Relaxed crystal structures

La2FeVO6 (C2/m), relaxed in r2SCAN+U:
{"group": "C2/m", "cell": {"a": 9.65, "b": 5.525, "c": 5.672, "beta": 126.11}, "sites": [["La", "4i", 0.2519, 0, 0.74], ["Fe", "2a", 0, 0, 0], ["V", "2d", 0, 0.5, 0.5], ["O", "4i", 0.2675, 0, 0.1819], ["O", "8j", 0.0495, 0.2543, 0.3077]]}

FeV(BO3)2 (R32), relaxed in r2SCAN+U:
{"group": "R32", "cell": {"a": 4.631, "c": 29.074}, "sites": [["Fe", "6c", 0, 0, 0.125], ["V", "6c", 0, 0, 0.3751], ["B", "3a", 0, 0, 0], ["B", "3b", 0, 0, 0.5], ["B", "6c", 0, 0, 0.25], ["O", "9d", 0.7023, 0, 0], ["O", "9e", 0.7027, 0, 0.5], ["O", "18f", 0.2965, -0.0017, 0.2501]]}

FeV(BO3)2 (P312), relaxed in r2SCAN+U:
{"group": "P312", "cell": {"a": 4.593, "c": 5.006}, "sites": [["Fe", "1c", "1/3", "2/3", 0], ["V", "1f", "2/3", "1/3", 0.5], ["B", "2g", 0, 0, 0.2504], ["O", "6l", 0.3, 0.0008, 0.2508]]}
